Relaxed surfaces of CaCoSi2 (R-3m)

Miller indices refer to the conventional cell with roughly a = 3.9 Å, c = 15.4 Å. A slab's termination, or an adsorbate's site, needn't be the most stable one. Unless it was free, the lattice is the bulk crystal's, which may come from another functional.

A (0001) slab (3 Ca, 3 Co and 6 Si atoms, net moment 1 μB), relaxed in r2SCAN with the first 4 atoms held:
12
Lattice="3.8691 0 0 -1.9346 3.3508 0 0 0 28.8196" pbc="T T F"
Si 0 2.234 12.794
Co 1.935 1.117 13.383
Si 0 0 13.972
Ca 0 2.234 16.025
Si 0 0 7.574
Co 0 2.234 8.208
Si 1.935 1.117 8.588
Ca 0 0 10.774
Si 1.935 1.117 18.093
Co 0 0 18.587
Si 0 2.234 19.313
Ca 1.935 1.117 21.178

A (0001) slab (6 Ca, 6 Co and 12 Si atoms, net moment 4.7 μB), relaxed in r2SCAN:
24
Lattice="3.8691 0 0 0 6.7015 0 0 0 30.8726" pbc="T T F"
Ca 0 6.649 7.722
Si 0 2.291 9.506
Si 1.935 5.531 9.562
Co 1.935 1.119 10.089
Co 0 4.473 10.282
Si 1.935 3.328 10.685
Si 0 0.022 10.754
Ca 0 2.244 12.787
Ca 1.935 5.577 12.788
Si 1.935 1.117 14.849
Si 0 4.467 14.851
Co 0 0 15.436
Co 1.935 3.351 15.436
Si 0 2.235 16.022
Si 1.935 5.584 16.024
Ca 1.935 1.124 18.085
Ca 0 4.458 18.086
Si 0 6.679 20.119
Si 1.935 3.374 20.188
Co 0 2.229 20.59
Co 1.935 5.583 20.783
Si 1.935 1.17 21.311
Si 0 4.411 21.367
Ca 0 0.052 23.151

A (10-14) slab (5 Ca, 5 Co and 10 Si atoms, net moment 4.6 μB), relaxed in r2SCAN:
20
Lattice="3.8691 0 0 0 6.9197 0 0 0 26.2002" pbc="T T F"
Si 0 2.788 7.537
Ca 1.935 0.443 7.967
Co 1.935 3.697 8.158
Si 0 5.01 8.401
Si 1.935 4.872 10.055
Co 0 6.084 10.487
Ca 0 2.603 10.579
Si 1.935 0.317 11.012
Si 0 0.122 12.596
Co 1.935 1.296 13.1
Ca 1.935 4.756 13.1
Si 0 2.471 13.605
Si 1.935 2.276 15.188
Ca 0 6.91 15.621
Co 0 3.428 15.714
Si 1.935 4.641 16.146
Si 0 4.502 17.799
Co 1.935 5.816 18.043
Ca 1.935 2.15 18.233
Si 0 6.724 18.663

A (1 0 -1 10) slab (8 Ca, 8 Co and 16 Si atoms, net moment 4.6 μB), relaxed in r2SCAN with the first 12 atoms held:
32
Lattice="3.8691 0 0 0 12.3561 0 0 0 26.5387" pbc="T T F"
Co 0 2.909 11.809
Si 1.935 4.17 11.754
Ca 1.935 9.087 11.809
Si 1.935 1.647 11.864
Co 1.935 5.938 13.242
Si 0 7.199 13.187
Ca 0 12.116 13.242
Si 0 4.676 13.297
Si 1.935 10.228 14.62
Ca 1.935 2.788 14.675
Si 1.935 7.705 14.73
Co 0 8.966 14.675
Ca 0 12.163 7.651
Si 1.935 10.391 8.847
Si 1.935 8.003 9
Ca 1.935 2.919 9.057
Co 0 9.089 9.211
Si 0 1.143 10.264
Ca 0 6.133 10.416
Si 0 10.948 10.457
Co 1.935 12.17 10.502
Si 0 0.851 16.145
Ca 0 5.823 16.051
Co 1.935 12.011 16.066
Si 0 10.729 16.206
Co 0 2.693 17.456
Si 1.935 3.873 17.531
Si 1.935 1.404 17.57
Ca 1.935 8.845 17.586
Co 1.935 5.79 18.646
Si 0 4.529 18.877
Si 0 6.87 18.905

A (10-17) slab (12 Ca, 12 Co and 24 Si atoms, net moment 7.7 μB), relaxed in r2SCAN:
48
Lattice="3.8691 0 0 0 18.8734 0 0 0 26.2778" pbc="T T F"
Ca 0 18.616 7.585
Si 0 4.967 8.309
Si 1.935 14.338 8.342
Si 1.935 16.706 8.541
Co 1.935 5.999 8.715
Si 0 7.275 8.711
Co 0 15.362 8.71
Ca 0 12.222 9.344
Ca 1.935 2.846 9.365
Si 1.935 7.678 10.171
Si 0 17.035 10.198
Si 0 0.759 10.329
Co 0 8.869 10.37
Si 1.935 10.157 10.407
Co 1.935 18.226 10.403
Ca 0 5.56 11.337
Ca 1.935 14.994 11.293
Si 1.935 0.97 11.97
Si 0 10.411 12.035
Co 0 2.242 12.167
Co 1.935 11.682 12.171
Si 0 12.909 12.346
Si 1.935 3.481 12.353
Ca 0 17.767 13.115
Ca 1.935 8.326 13.163
Si 0 3.739 13.925
Si 1.935 13.185 13.931
Co 1.935 4.979 14.111
Co 0 14.411 14.107
Si 1.935 15.682 14.243
Si 0 6.25 14.308
Ca 1.935 1.661 14.941
Ca 0 11.1 14.985
Si 1.935 6.461 15.949
Co 0 7.868 15.875
Si 0 15.937 15.871
Co 1.935 17.225 15.908
Si 1.935 9.059 16.079
Si 0 18.416 16.107
Ca 0 4.374 16.913
Ca 1.935 13.872 16.933
Co 0 1.221 17.563
Co 1.935 10.732 17.568
Si 1.935 18.818 17.567
Si 0 9.388 17.737
Si 0 11.755 17.936
Si 1.935 2.253 17.969
Ca 1.935 7.478 18.692

A (0001) slab (2 Ca, 2 Co and 4 Si atoms), relaxed in RPBE with the first 4 atoms held:
8
Lattice="3.9139 0 0 -1.9569 3.3895 0 0 0 23.6844" pbc="T T F"
Ca 0 0 10.809
Si 0 2.26 12.876
Co 1.957 1.13 13.492
Si 0 0 14.107
Si 0 0 7.558
Co 0 2.26 8.219
Si 1.957 1.13 8.635
Ca 0 2.26 16.023

A (0001) slab (2 Ca, 2 Co and 4 Si atoms), relaxed in RPBE with the first 4 atoms held:
8
Lattice="3.9139 0 0 -1.9569 3.3895 0 0 0 23.6844" pbc="T T F"
Si 0 0 6.308
Co 0 2.26 6.97
Si 1.957 1.13 7.385
Ca 0 0 9.559
Si 0 2.26 11.61
Co 1.957 1.13 12.118
Si 0 0 12.876
Ca 0 2.26 14.76

A (0001) slab with N added as an adsorbate (6 Ca, 6 Co, 1 N and 12 Si atoms), relaxed in RPBE with the first 12 atoms held:
25
Lattice="0 6.779 0 -5.8708 3.3895 0 0 0 23.6844" pbc="T T F"
Si 0 0 6.308
Si -1.957 3.39 6.308
Si -3.914 6.779 6.308
Co -3.914 2.26 6.97
Co 0 2.26 6.97
Co -1.957 5.649 6.97
Si -1.957 1.13 7.385
Si -3.914 4.519 7.385
Si 0 4.519 7.385
Ca 0 0 9.559
Ca -1.957 3.39 9.559
Ca -3.914 6.779 9.559
Si -3.926 2.267 11.627
Si -5.867 5.639 11.627
Si -1.946 5.652 11.627
Co -1.953 1.128 12.06
Co -3.917 4.518 12.078
Co 0 4.522 12.078
Si -0.003 0.002 12.929
Si -1.957 3.385 12.868
Si -3.909 6.781 12.868
N -0.004 0.002 14.708
Ca -3.922 2.265 14.809
Ca -0.002 2.256 14.81
Ca -1.954 5.653 14.81
